Relaxed structures from a DFT study of one Li atom on free-standing monolayer 1H-MoS2 with two S vacancies, one in each face and as close as they can be, at 4% biaxial tension

They can include metastable forms and reference structures, such as a clean host or a free molecule. Learned potentials proposed many of the starting structures, and made any amorphous part.

A slab (LiMo27S52, net moment 1 μB), relaxed in r2SCAN+rVV10:
80
Lattice="14.8468 8.5718 0 -14.8468 8.5718 0 0 0 17" pbc="T T F"
S -1.626 2.83 6.452
S 1.597 2.776 6.467
S -4.939 2.868 6.469
S 4.926 2.857 6.472
S -9.923 5.732 6.471
S -6.61 5.729 6.471
S -3.306 5.717 6.469
S -0.001 5.71 6.467
S 3.294 5.692 6.474
S 6.605 5.721 6.473
S 9.925 5.735 6.471
S -11.673 8.577 6.462
S -8.289 8.586 6.47
S -4.961 8.589 6.47
S -1.654 8.58 6.468
S 1.654 8.572 6.469
S 4.959 8.572 6.471
S 8.284 8.585 6.471
S 11.66 8.592 6.473
S -6.603 11.442 6.471
S 0.004 11.44 6.466
S 3.294 11.441 6.466
S 6.599 11.437 6.47
S -3.285 11.457 6.469
S 1.611 14.339 6.459
S -1.58 14.365 6.478
Mo 1.48 0.889 7.97
Mo -1.507 0.984 7.956
Mo -6.598 3.82 7.987
Mo -3.299 3.813 7.989
Mo -0.006 3.788 7.978
Mo 3.283 3.781 7.994
Mo 6.59 3.813 7.989
Mo -8.271 6.681 7.985
Mo -4.956 6.679 7.987
Mo -1.654 6.669 7.984
Mo 1.649 6.661 7.985
Mo 4.948 6.663 7.988
Mo 8.27 6.677 7.986
Mo 11.596 6.694 7.983
Mo -9.956 9.536 7.984
Mo -6.62 9.536 7.986
Mo -3.301 9.543 7.984
Mo 0.002 9.531 7.983
Mo 3.304 9.531 7.985
Mo 6.616 9.529 7.986
Mo 9.946 9.545 7.982
Mo -4.94 12.401 7.985
Mo -1.623 12.409 7.984
Mo 1.642 12.397 7.984
Mo 4.94 12.393 7.985
Mo 0.062 15.339 7.976
Mo 3.252 15.262 7.984
S -1.617 2.812 9.509
S 1.586 2.764 9.507
S -4.944 2.864 9.5
S 4.933 2.853 9.505
S -9.924 5.732 9.498
S -6.611 5.73 9.501
S -3.304 5.722 9.503
S -0.002 5.708 9.496
S 3.292 5.7 9.503
S 6.607 5.722 9.502
S 9.928 5.737 9.498
S -11.685 8.584 9.492
S -8.29 8.586 9.499
S -4.96 8.59 9.5
S -1.653 8.58 9.499
S 1.653 8.573 9.499
S 4.959 8.575 9.501
S 8.287 8.585 9.498
S 11.681 8.603 9.475
S -6.6 11.441 9.501
S 0.004 11.44 9.5
S 3.293 11.441 9.502
S 6.597 11.437 9.5
S -3.284 11.457 9.499
S 1.608 14.341 9.504
S -1.573 14.366 9.482
Li -0.042 1.161 10.548

A slab (LiMo27S52, net moment 1 μB), relaxed in r2SCAN+rVV10:
80
Lattice="14.8468 8.5718 0 -14.8468 8.5718 0 0 0 17" pbc="T T F"
S -1.627 2.815 6.247
S -4.939 2.858 6.249
S 0.005 11.438 6.249
S 3.296 11.425 6.25
S 1.623 14.328 6.247
S 1.572 2.746 6.273
S 4.926 2.845 6.273
S -6.608 5.719 6.252
S -3.305 5.714 6.25
S -0.013 5.697 6.259
S 3.281 5.677 6.259
S 6.608 5.71 6.258
S 9.933 5.736 6.255
S -11.683 8.561 6.273
S -8.291 8.576 6.259
S -4.96 8.587 6.253
S -1.656 8.578 6.251
S 1.648 8.562 6.252
S 4.956 8.555 6.253
S 8.285 8.574 6.251
S 11.669 8.603 6.266
S -6.599 11.44 6.258
S 6.6 11.421 6.251
S -3.28 11.46 6.251
S 4.927 14.285 6.258
S -1.563 14.377 6.266
Mo 1.464 0.846 7.781
Mo -1.514 0.978 7.77
Mo -6.596 3.808 7.766
Mo -3.299 3.806 7.769
Mo -0.026 3.783 7.783
Mo 3.266 3.771 7.779
Mo 6.603 3.813 7.781
Mo 4.944 6.648 7.771
Mo -8.267 6.665 7.77
Mo -4.955 6.674 7.767
Mo -1.66 6.668 7.77
Mo 1.638 6.652 7.771
Mo 8.273 6.672 7.77
Mo 11.602 6.699 7.767
Mo -9.949 9.517 7.779
Mo -6.618 9.53 7.771
Mo -3.3 9.544 7.767
Mo -0.001 9.528 7.766
Mo 3.302 9.516 7.767
Mo 6.615 9.514 7.766
Mo 9.942 9.538 7.766
Mo -4.933 12.401 7.77
Mo -1.617 12.414 7.766
Mo 1.646 12.385 7.769
Mo 4.944 12.373 7.77
Mo 3.263 15.231 7.782
Mo 0.088 15.344 7.769
S -1.642 2.811 9.297
S 1.557 2.753 9.302
S -4.942 2.857 9.283
S 4.939 2.852 9.293
S -6.605 5.716 9.282
S -3.307 5.715 9.287
S -0.017 5.711 9.287
S 3.28 5.69 9.287
S 6.612 5.723 9.286
S 9.936 5.737 9.282
S -11.685 8.545 9.302
S -8.28 8.568 9.287
S -4.956 8.586 9.282
S -1.657 8.582 9.283
S 1.647 8.566 9.283
S 4.957 8.56 9.282
S 8.286 8.577 9.282
S 11.666 8.601 9.268
S -6.585 11.438 9.286
S 0.003 11.436 9.283
S 3.296 11.423 9.287
S 6.603 11.419 9.282
S -3.276 11.46 9.282
S 1.613 14.317 9.297
S 4.937 14.275 9.287
S -1.566 14.375 9.268
Li 3.287 1.896 10.753

A slab (LiMo27S52, net moment 1 μB), relaxed in r2SCAN+rVV10:
80
Lattice="14.8468 8.5718 0 -14.8468 8.5718 0 0 0 17" pbc="T T F"
S 1.602 2.745 6.52
S -1.612 2.829 6.486
S 4.934 2.849 6.52
S -4.938 2.861 6.515
S -9.907 5.732 6.515
S -6.598 5.727 6.516
S -3.292 5.716 6.51
S 0.01 5.699 6.515
S 3.296 5.683 6.52
S 6.609 5.716 6.521
S 9.928 5.732 6.519
S -11.669 8.587 6.52
S -8.277 8.585 6.52
S -4.948 8.587 6.519
S -1.644 8.575 6.517
S 1.66 8.567 6.516
S 4.962 8.566 6.519
S 8.284 8.584 6.522
S 11.647 8.596 6.526
S -6.593 11.438 6.521
S 0.008 11.437 6.515
S 3.304 11.435 6.51
S 6.604 11.434 6.517
S -3.271 11.454 6.522
S 1.644 14.333 6.486
S -1.58 14.361 6.526
Mo 1.493 0.863 8.044
Mo -1.518 0.981 7.993
Mo -6.591 3.818 8.032
Mo -3.286 3.806 8.022
Mo 0.004 3.772 8.026
Mo 3.283 3.768 8.038
Mo 6.596 3.808 8.037
Mo -11.578 6.69 8.026
Mo -8.257 6.679 8.032
Mo -4.943 6.674 8.031
Mo -1.642 6.662 8.03
Mo 1.655 6.654 8.032
Mo 4.95 6.656 8.035
Mo 8.272 6.675 8.035
Mo 11.595 6.695 8.028
Mo -9.943 9.531 8.038
Mo -6.608 9.532 8.035
Mo -3.289 9.539 8.035
Mo 0.011 9.527 8.032
Mo 3.309 9.527 8.031
Mo 6.616 9.526 8.035
Mo 9.939 9.546 8.038
Mo -4.931 12.399 8.035
Mo -1.611 12.407 8.039
Mo 1.653 12.396 8.022
Mo 4.948 12.392 8.03
Mo 0.089 15.339 7.993
S -1.615 2.805 9.539
S 1.595 2.755 9.549
S -4.934 2.872 9.546
S -9.911 5.731 9.543
S -6.598 5.727 9.547
S -3.29 5.71 9.545
S 0.008 5.695 9.543
S 3.294 5.687 9.549
S 9.932 5.735 9.545
S -11.664 8.577 9.549
S -8.275 8.581 9.549
S -4.947 8.583 9.548
S -1.642 8.572 9.547
S 1.66 8.567 9.547
S 4.959 8.569 9.548
S 8.281 8.583 9.55
S 11.68 8.606 9.534
S 0.02 11.436 9.546
S 3.299 11.441 9.545
S 6.602 11.437 9.547
S -3.274 11.452 9.55
S 1.621 14.344 9.539
S -1.554 14.385 9.534
S 4.935 2.85 9.555
S 6.609 5.717 9.55
S -6.592 11.437 9.55
Li 13.923 8.04 10.514
